Crystal record: Ra2ZnWO6 (Fm-3m)

Ra2ZnWO6 was derived from Ra2ZnTeO6 (Fm-3m; itself a constructed crystal) by replacing Te by W.

Our DFT code relaxed the cell in r2SCAN, with our DFT code's soft PAW datasets, plane waves to 540 eV, Gaussian smearing of 0.1 eV. A copy was also relaxed with the hybrid HSE06 (our DFT code) and PBEsol (VASP).

Computing times, on virtual CPUs of a shared AMD EPYC server
Method | k-points | One run
r2SCAN (our DFT code) | 7×7×7 | 37 s on 1 CPU
PBEsol (VASP) | 7×7×7 | not given
revTPSS (VASP) | 7×7×7 | not given
M11-L (VASP) | 7×7×7 | not given
HISS (our DFT code) | 7×7×7 | 46 s on 8 CPUs
HSE06 (our DFT code) | 7×7×7 | 53 s on 8 CPUs
One run is the wall time to compute the 10-atom cell from scratch, at fixed geometry with those k-points, plus any analysis of its bands, orbitals and charges, which differs between methods.

Spin-orbit coupling is left out of the properties listed below, though the crystal holds Ra and W.

Band gap (eV): r2SCAN gives 3.44, HSE06 gives 4.55, PBEsol gives 2.97
Formation energy (eV/atom): r2SCAN gives −2.607, HSE06 gives −2.394, PBEsol gives −2.476
Volume per atom (Å³): r2SCAN gives 14.02, HSE06 gives 13.96, PBEsol gives 13.80
Bulk modulus (GPa): HSE06 gives 132, PBEsol gives 136
Harmonic-mean electron mass (m_e): r2SCAN gives 1.441, HSE06 gives 1.301, PBEsol gives 1.366
Harmonic-mean hole mass (m_e): r2SCAN gives 1.02, HSE06 gives 1.05, PBEsol gives 0.95

In r2SCAN the gap is indirect; the valence edge is mainly O p; the conduction edge is mainly W d and O p. The machine-learned potential PET-MAD-S 1.6 disagrees on the bulk modulus, giving 93 GPa.

At 0 K, r2SCAN finds no imaginary vibration at the zone centre.

data_Ra2ZnWO6
_symmetry_space_group_name_H-M 'Fm-3m'
_symmetry_Int_Tables_number 225
_cell_length_a 8.247
_cell_length_b 8.247
_cell_length_c 8.247
_cell_angle_alpha 90
_cell_angle_beta 90
_cell_angle_gamma 90
loop_
_atom_site_label
_atom_site_fract_x
_atom_site_fract_y
_atom_site_fract_z
O1 0 0 0.2651
Zn1 0 0 0
W1 0 0 0.5
Ra1 0.25 0.25 0.25

Zn has 6 O at 2.19 Å; W has 6 O at 1.94 Å.